Relaxed surfaces of GaSb3Hf2 (P-4m2)

Miller indices refer to the conventional cell with roughly a = 3.9 Å, c = 8.6 Å. A slab's termination, or an adsorbate's site, needn't be the most stable one. Unless it was free, the lattice is the bulk crystal's, which may come from another functional.

A (111) slab (5 Ga, 10 Hf and 15 Sb atoms), relaxed in r2SCAN:
30
Lattice="5.5272 0 0 2.7636 9.1142 0 0 0 26.7955" pbc="T T F"
Sb 4.121 2.413 7.467
Sb 2.851 8.199 7.734
Hf 1.359 1.848 7.809
Ga 5.562 8.387 8.102
Sb 6.771 4.87 8.289
Hf 4.008 5.575 8.893
Hf 4.23 0.889 10.102
Sb 1.431 1.9 10.554
Ga 2.763 7.473 10.636
Sb 5.518 7.419 10.718
Sb 4.169 3.772 11.123
Hf 6.945 4.867 11.327
Hf 1.382 0.047 12.76
Sb 4.152 1.024 13.054
Sb 2.774 6.6 13.397
Ga 5.549 6.601 13.397
Sb 1.388 3.063 13.742
Hf 4.144 4.039 14.036
Hf 6.944 8.334 15.468
Sb 1.404 0.314 15.673
Sb 5.518 5.782 16.076
Sb 4.194 2.186 16.242
Ga 2.762 5.728 16.161
Hf 1.464 3.198 16.695
Hf 4.009 7.626 17.902
Sb 6.772 8.33 18.505
Ga 5.558 4.816 18.691
Hf 4.121 2.238 18.986
Sb 2.848 5.002 19.063
Sb 1.355 1.673 19.331

A (001) slab (2 Ga, 4 Hf and 6 Sb atoms), relaxed in r2SCAN:
12
Lattice="3.9083 0 0 0 3.9083 0 0 0 30.3706" pbc="T T F"
Sb 0 1.954 7.621
Hf 1.954 0 8.587
Ga 0 0 10.874
Sb 1.954 1.954 10.861
Hf 0 1.954 13.101
Sb 1.954 0 14.174
Sb 0 1.954 16.197
Hf 1.954 0 17.27
Ga 0 0 19.497
Sb 1.954 1.954 19.51
Hf 0 1.954 21.784
Sb 1.954 0 22.75

A (113) slab (6 Ga, 12 Hf and 18 Sb atoms), relaxed in r2SCAN:
36
Lattice="5.5272 0 0 2.7636 12.007 0 0 0 27.6123" pbc="T T F"
Sb 1.269 3.402 7.609
Sb 2.899 6.424 8.432
Hf 4.106 3.537 8.482
Ga 5.614 6.181 8.826
Sb 6.956 9.532 9.403
Sb 4.085 0.912 9.523
Hf 4.211 8.783 9.607
Hf 1.319 1.89 10.218
Ga 2.752 4.52 10.733
Sb 5.501 4.402 10.929
Hf 6.987 7.005 11.31
Sb 4.095 11.14 11.371
Sb 4.203 7.645 12.121
Hf 6.86 11.862 12.234
Sb 2.723 2.513 12.772
Ga 5.488 2.422 12.867
Hf 4.153 5.031 13.489
Sb 6.925 9.151 13.514
Sb 1.398 5.879 14.099
Hf 4.153 10 14.124
Ga 2.723 0.602 14.746
Sb 5.487 0.51 14.84
Hf 1.335 3.167 15.379
Sb 4.202 7.386 15.492
Sb 4.096 3.891 16.241
Hf 6.986 8.025 16.304
Sb 5.5 10.629 16.683
Ga 2.752 10.51 16.879
Hf 4.083 1.134 17.393
Hf 4.209 6.248 18.006
Sb 1.321 2.11 18.089
Sb 1.427 5.499 18.208
Ga 5.613 8.85 18.786
Hf 4.106 11.494 19.13
Sb 2.898 8.607 19.18
Sb 6.796 11.628 20.003

A (101) slab (4 Ga, 8 Hf and 12 Sb atoms), relaxed in r2SCAN with the first 10 atoms held:
24
Lattice="3.9083 0 0 0 9.524 0 0 0 28.2948" pbc="T T F"
Ga 0 6.316 11.474
Hf 0 3.451 12.328
Hf 1.954 8.379 12.403
Sb 1.954 5.514 13.256
Sb 1.954 1.664 13.667
Sb 0 8.563 14.628
Ga 0 4.712 15.038
Hf 0 1.847 15.892
Hf 1.954 6.776 15.967
Sb 1.954 3.911 16.82
Sb 0 2.379 7.617
Ga 0 7.732 7.704
Hf 1.954 0.493 8.846
Hf 0 5.06 8.89
Sb 1.954 7.154 9.614
Sb 1.954 3.255 10.058
Sb 0 0.598 11.039
Sb 1.954 0.1 17.243
Sb 0 6.95 18.265
Ga 0 3.082 18.782
Hf 0 0.286 19.411
Hf 1.954 5.117 19.425
Sb 1.954 2.34 20.576
Sb 1.954 7.826 20.656

A (112) slab (5 Ga, 10 Hf and 15 Sb atoms), relaxed in r2SCAN:
30
Lattice="5.5272 0 0 0 10.2947 0 0 0 25.5839" pbc="T T F"
Sb 1.251 4.202 7.503
Sb 2.89 7.411 7.757
Ga 0.098 7.213 8.124
Hf 4.066 4.678 8.248
Sb 1.454 0.505 8.367
Hf 4.219 9.94 8.428
Sb 4.064 2.274 9.787
Hf 1.309 3.192 10.36
Ga 2.742 5.928 10.399
Hf 1.448 8.52 10.433
Sb 5.495 5.878 10.514
Sb 4.189 9.313 11.116
Sb 1.373 0.782 12.205
Hf 4.132 1.712 12.674
Sb 2.721 4.36 12.792
Ga 5.489 4.36 12.792
Hf 4.132 7.008 12.91
Sb 1.373 7.938 13.379
Sb 4.189 9.701 14.468
Sb 5.495 2.841 15.07
Hf 1.448 0.199 15.151
Ga 2.742 2.792 15.185
Hf 1.309 5.527 15.224
Sb 4.064 6.445 15.797
Sb 1.454 8.214 17.217
Hf 4.219 9.074 17.155
Hf 4.066 4.041 17.336
Ga 0.098 1.506 17.46
Sb 2.89 1.309 17.827
Sb 1.251 4.518 18.081

A (110) slab (10 Ga, 20 Hf and 30 Sb atoms), relaxed in r2SCAN with the first 16 atoms held:
60
Lattice="8.6851 0 0 0 11.0544 0 0 0 28.818" pbc="T T F"
Ga 0 0 13.027
Sb 0 2.764 13.027
Ga 0 5.527 13.027
Sb 0 8.291 13.027
Sb 3.343 1.382 14.409
Hf 6.423 1.382 14.409
Hf 2.262 4.145 14.409
Sb 5.342 4.145 14.409
Sb 3.343 6.909 14.409
Hf 6.423 6.909 14.409
Hf 2.262 9.673 14.409
Sb 5.342 9.673 14.409
Sb 0 0 15.791
Ga 0 2.764 15.791
Sb 0 5.527 15.791
Ga 0 8.291 15.791
Sb 0.005 8.324 7.37
Ga 7.53 10.731 7.511
Sb 3.032 1.214 8.64
Sb 5.59 4.305 8.696
Sb 3.272 6.726 8.75
Sb 5.24 9.722 8.912
Hf 6.448 7.061 9.005
Hf 2.208 9.496 9.019
Hf 6.115 1.515 9.091
Hf 2.549 3.967 9.175
Ga 8.647 2.762 10.096
Sb 0.066 5.502 10.06
Sb 8.631 0.009 10.186
Ga 8.675 8.27 10.211
Hf 2.255 1.365 11.609
Hf 6.44 4.172 11.627
Hf 2.273 6.886 11.61
Hf 6.404 9.675 11.637
Sb 5.354 6.912 11.671
Sb 3.303 9.65 11.665
Sb 5.322 1.385 11.765
Sb 3.373 4.132 11.788
Sb 5.312 6.897 17.029
Sb 3.367 4.151 17.055
Sb 3.332 9.679 17.14
Hf 2.277 1.387 17.178
Sb 5.388 1.366 17.156
Hf 6.436 4.132 17.232
Hf 2.251 6.941 17.196
Hf 6.409 9.656 17.208
Sb 0.062 2.775 18.635
Ga 0.002 11.038 18.608
Ga 0.047 5.529 18.687
Sb 8.619 8.263 18.765
Hf 6.162 6.735 19.635
Hf 2.605 4.281 19.74
Hf 6.463 1.214 19.807
Hf 2.229 9.827 19.799
Sb 3.442 1.422 19.902
Sb 3.103 7.085 20.125
Sb 5.431 9.479 20.077
Sb 5.643 3.992 20.204
Ga 1.163 2.459 21.305
Sb 8.683 0.048 21.443

A (110) slab (10 Ga, 20 Hf and 30 Sb atoms), relaxed in r2SCAN:
60
Lattice="5.5272 0 0 0 17.3702 0 0 0 28.818" pbc="T T F"
Sb 2.764 0 7.386
Ga 0 0 7.644
Sb 1.297 5.467 8.6
Sb 4.231 11.903 8.6
Sb 4.443 3.111 8.763
Sb 1.084 14.259 8.763
Hf 1.668 2.299 9.112
Hf 4.061 6.164 9.09
Hf 1.466 11.206 9.09
Hf 3.859 15.071 9.112
Sb 0 8.685 9.773
Ga 2.764 8.685 9.985
Ga 2.764 0 10.296
Sb 0 0 10.401
Hf 1.379 6.418 11.493
Hf 4.148 10.952 11.493
Hf 4.148 2.257 11.686
Sb 4.157 5.311 11.688
Sb 1.37 12.06 11.688
Hf 1.379 15.113 11.686
Sb 1.392 3.347 11.778
Sb 4.135 14.023 11.778
Ga 0 8.685 12.786
Sb 2.764 8.685 12.818
Ga 0 0 13.19
Sb 2.764 0 13.169
Sb 1.392 5.427 14.307
Hf 4.159 6.437 14.323
Hf 1.368 10.933 14.323
Sb 4.136 11.943 14.307
Hf 1.395 2.248 14.495
Sb 4.155 3.258 14.511
Sb 1.372 14.112 14.511
Hf 4.132 15.122 14.495
Sb 0 8.685 15.649
Ga 2.764 8.685 15.628
Sb 0 0 16
Ga 2.764 0 16.032
Sb 4.156 5.338 17.04
Sb 1.372 12.032 17.04
Sb 1.393 3.375 17.13
Hf 1.385 6.428 17.132
Hf 4.143 10.942 17.132
Sb 4.134 13.996 17.13
Hf 4.143 2.267 17.325
Hf 1.385 15.103 17.325
Sb 2.764 8.685 18.417
Ga 0 8.685 18.522
Ga 0 0 18.833
Sb 2.764 0 19.045
Hf 1.297 2.521 19.728
Hf 4.432 6.386 19.706
Hf 1.095 10.984 19.706
Hf 4.23 14.849 19.728
Sb 1.68 5.574 20.054
Sb 3.847 11.797 20.054
Sb 4.06 3.218 20.218
Sb 1.467 14.152 20.218
Ga 2.764 8.685 21.174
Sb 0 8.685 21.432

A (313) slab (10 Ga, 20 Hf and 30 Sb atoms), relaxed in r2SCAN with the first 22 atoms held:
60
Lattice="9.524 0 0 -1.6038 12.2547 0 0 0 27.1518" pbc="T T F"
Hf 8.379 4.213 11.622
Sb 1.664 8.32 11.695
Sb -0.961 10.469 12.047
Hf 3.451 2.321 12.119
Sb 5.514 4.461 12.439
Ga 4.712 10.588 12.439
Hf 8.379 0.473 12.759
Sb 1.664 4.58 12.832
Sb 8.563 6.73 13.183
Hf 1.847 10.837 13.256
Sb 5.514 0.722 13.576
Ga 4.712 6.849 13.576
Hf 6.776 8.989 13.896
Sb 1.664 0.841 13.968
Sb 8.563 2.99 14.32
Hf 1.847 7.097 14.393
Ga 4.712 3.11 14.713
Sb 3.911 9.237 14.713
Hf 6.776 5.249 15.032
Sb 0.06 9.356 15.105
Hf 1.847 3.358 15.529
Sb 6.959 11.506 15.457
Sb 2.267 1.479 7.512
Ga -0.178 1.837 8.351
Sb 4.421 4.992 8.562
Sb 0.791 9.603 8.661
Sb 7.13 3.385 8.82
Ga 6.156 9.535 8.905
Hf 4.62 1.918 9.165
Hf -1.168 11.55 9.433
Hf 2.09 3.683 9.593
Sb 0.568 5.992 9.755
Sb 5.424 12.02 9.92
Ga 6.549 5.909 10.02
Hf 3.443 9.831 9.976
Hf 8.376 8.093 10.472
Sb 1.644 12.004 10.515
Sb 0.581 1.864 11.05
Hf 3.463 6.108 11.13
Ga 6.416 2.105 11.297
Sb 5.512 8.223 11.263
Sb 3.897 5.532 15.806
Ga 3.09 11.635 15.942
Sb 0.044 5.617 16.105
Hf 6.826 1.588 16.151
Sb 6.959 7.87 16.587
Hf 0.265 11.84 16.643
Ga 3.051 7.945 17.136
Sb 3.937 1.719 17.211
Hf 5.112 9.992 17.204
Sb 0.12 1.768 17.579
Hf 0.284 8.034 17.726
Sb 6.672 4.071 17.794
Ga 3.068 4.225 18.005
Hf 5.153 6.394 18.276
Sb 2.314 10.297 18.311
Sb 7.837 10.108 18.417
Hf 0.278 4.473 18.604
Sb 2.399 6.359 19.509
Sb 7.802 6.24 19.593

A (321) slab (10 Ga, 20 Hf and 30 Sb atoms), relaxed in r2SCAN with the first 22 atoms held:
60
Lattice="10.2947 0 0 2.8759 11.9806 0 0 0 25.8801" pbc="T T F"
Hf 4.677 6.083 11.131
Hf 9.978 6.179 11.108
Sb 4.36 10.987 11.389
Sb 2.078 4.474 11.512
Sb 5.249 3.25 11.803
Ga 5.843 8.718 11.926
Hf 7.644 1.546 12.207
Hf 2.651 1.641 12.184
Sb 7.327 6.45 12.464
Sb 7.922 11.918 12.588
Sb 11.092 10.694 12.878
Ga 8.811 4.181 13.002
Hf 3.193 8.989 13.282
Hf 8.494 9.085 13.26
Sb 10.295 1.912 13.54
Sb 10.889 7.38 13.664
Sb 3.765 6.156 13.954
Ga 4.36 11.624 14.078
Hf 1.167 4.547 14.335
Hf 6.16 4.452 14.358
Sb 5.843 9.356 14.615
Sb 3.562 2.843 14.739
Sb 11.222 9.069 7.113
Sb 10.355 0.76 8.036
Sb 10.542 5.754 8.119
Hf 3.145 7.783 8.23
Hf 8.847 7.889 8.218
Sb 3.874 5.004 8.333
Sb 5.99 8.245 8.613
Ga 4.35 10.457 8.708
Hf 1.324 3.265 9.098
Hf 5.997 3.27 9.181
Sb 3.424 1.268 9.252
Sb 6.682 0.454 9.461
Ga 7.318 5.883 9.713
Hf 11.984 10.573 9.816
Sb 8.793 3.526 10.103
Hf 7.043 10.655 10.172
Sb 9.478 9.07 10.58
Ga 10.252 1.245 10.741
Sb 2.28 7.794 10.831
Sb 6.763 1.57 14.95
Ga 7.288 7.093 15.286
Hf 12.098 11.801 15.343
Hf 4.132 0.091 15.384
Sb 8.811 4.843 15.683
Sb 9.465 10.334 15.806
Sb 2.431 9.05 16.181
Ga 10.308 2.275 16.278
Hf 9.879 7.511 16.344
Hf 4.677 7.163 16.427
Sb 1.557 0.193 17.006
Sb 1.832 5.753 17.13
Hf 7.651 2.726 17.322
Hf 2.6 2.92 17.316
Sb 5.496 4.484 17.34
Ga 6.994 10.165 17.312
Sb 7.246 7.661 18.035
Sb 5.025 1.617 18.137
Ga 10.093 4.071 18.131

A (110) slab (5 Ga, 10 Hf and 15 Sb atoms), relaxed in r2SCAN with the first 12 atoms held:
30
Lattice="5.5272 0 0 0 8.6851 0 0 0 27.4362" pbc="T T F"
Hf 4.145 2.262 11.645
Sb 1.382 3.343 11.645
Sb 4.145 5.342 11.645
Hf 1.382 6.423 11.645
Ga 0 0 13.027
Sb 2.764 0 13.027
Hf 1.382 2.262 14.409
Sb 4.145 3.343 14.409
Sb 1.382 5.342 14.409
Hf 4.145 6.423 14.409
Sb 0 0 15.791
Ga 2.764 0 15.791
Sb 2.764 0 7.272
Ga 0 0 7.56
Sb 4.34 3.206 8.771
Sb 1.187 5.479 8.771
Hf 1.561 2.266 9.001
Hf 3.966 6.419 9.001
Ga 2.764 0 10.155
Sb 0 0 10.295
Sb 1.377 3.348 17.041
Sb 4.15 5.337 17.041
Hf 4.13 2.255 17.211
Hf 1.398 6.43 17.211
Ga 0 0 18.647
Sb 2.764 0 18.846
Hf 1.308 2.52 19.649
Hf 4.22 6.165 19.649
Sb 4.09 3.064 20.197
Sb 1.437 5.621 20.197

A (212) slab (7 Ga, 14 Hf and 21 Sb atoms), relaxed in r2SCAN with the first 16 atoms held:
42
Lattice="8.7392 0 0 1.7478 9.3622 0 0 0 26.286" pbc="T T F"
Ga 3.496 2.61 11.116
Hf 5.244 0.185 11.15
Sb 6.117 2.937 11.927
Hf 4.37 5.362 11.893
Sb 6.991 6.69 12.3
Sb 9.613 8.872 12.364
Ga 8.739 3.263 12.738
Hf 1.748 0.838 12.772
Sb 2.622 3.589 13.548
Hf 9.613 6.014 13.514
Sb 3.496 7.343 13.922
Sb 4.37 0.162 13.986
Hf 6.991 1.491 14.393
Ga 5.244 3.916 14.359
Hf 6.117 6.667 15.136
Sb 7.865 4.242 15.17
Sb 3.168 6.658 7.399
Ga 1.793 1.427 7.783
Hf 5.236 8.363 8.235
Sb 4.458 1.722 8.398
Hf 2.708 4.088 8.81
Sb 7.989 7.728 8.85
Sb 5.305 5.2 9.027
Ga 6.994 1.701 9.446
Hf 1.884 8.791 9.512
Sb 0.835 2.319 10.21
Hf 7.878 4.844 10.385
Sb 1.753 6.043 10.704
Sb 4.394 8.208 10.863
Sb 8.747 8.014 15.427
Sb 0.93 0.817 15.585
Hf 3.557 2.099 15.989
Ga 1.781 4.598 16.078
Hf 2.549 7.321 16.706
Sb 4.33 4.885 17.068
Sb 6.222 1.741 17.303
Sb 5.114 8.604 17.358
Hf 8.829 2.789 17.473
Ga 7.03 5.282 17.498
Hf 7.872 7.94 18.045
Sb 9.419 5.482 18.702
Sb 8.354 0.171 18.787

A (210) slab (12 Ga, 24 Hf and 36 Sb atoms), relaxed in r2SCAN:
72
Lattice="8.7392 0 0 0 17.3702 0 0 0 25.4871" pbc="T T F"
Sb 6.1 8.619 7.423
Sb 2.252 12.163 7.38
Hf 1.604 14.939 7.883
Sb 4.294 14.305 8.191
Ga 8.406 9.655 8.254
Ga 8.399 17.184 8.28
Hf 4.622 2.207 8.545
Sb 7.372 2.465 8.472
Sb 4.383 5.078 8.455
Sb 2.539 0.153 8.659
Hf 4.493 10.944 8.697
Sb 2.618 8.751 9.112
Hf 6.804 6.49 9.349
Sb 7.087 12.017 9.314
Hf 6.869 14.959 9.415
Sb 0.755 5.332 9.965
Ga 5.23 17.279 9.974
Hf 0.897 2.189 10.139
Ga 5.199 8.669 10.133
Hf 1.027 11.051 10.218
Sb 0.815 14.049 10.314
Sb 3.512 3.359 10.82
Hf 3.426 6.463 10.928
Sb 7.84 8.741 11.027
Hf 3.492 15.112 10.99
Sb 7.859 17.287 11.006
Sb 3.545 12.07 11.213
Hf 6.143 2.231 11.658
Ga 1.765 8.727 11.773
Ga 1.781 17.354 11.769
Sb 6.07 5.327 11.857
Hf 6.137 10.967 11.966
Sb 6.117 14.069 11.986
Sb 4.403 0.012 12.639
Sb 0.001 3.324 12.578
Hf 8.734 6.439 12.629
Sb 4.336 8.697 12.848
Sb -0.001 12.009 12.909
Hf 0.005 15.124 12.858
Hf 2.602 2.282 13.521
Sb 2.623 5.384 13.501
Sb 2.669 14.012 13.63
Ga 6.974 0.042 13.714
Ga 6.959 8.669 13.718
Hf 2.596 10.916 13.829
Sb 5.194 3.385 14.274
Sb 0.899 0.056 14.461
Hf 5.248 6.427 14.497
Sb 0.88 8.602 14.481
Hf 5.314 15.148 14.559
Sb 5.227 12.044 14.667
Sb 7.925 5.364 15.173
Hf 7.713 2.366 15.269
Hf 7.843 10.874 15.348
Ga 3.541 17.354 15.354
Ga 3.509 8.594 15.513
Sb 7.985 14.017 15.522
Hf 1.87 6.274 16.072
Hf 1.935 15.175 16.138
Sb 1.652 3.331 16.173
Sb 6.121 0.066 16.375
Hf 4.246 2.259 16.79
Sb 6.2 8.838 16.828
Hf 4.117 10.892 16.942
Sb 1.368 11.15 17.015
Sb 4.357 13.763 17.032
Ga 0.333 0.97 17.233
Ga 0.34 8.499 17.207
Sb 4.446 5.619 17.296
Hf 7.136 6.254 17.604
Sb 6.487 3.478 18.107
Sb 2.639 17.304 18.064
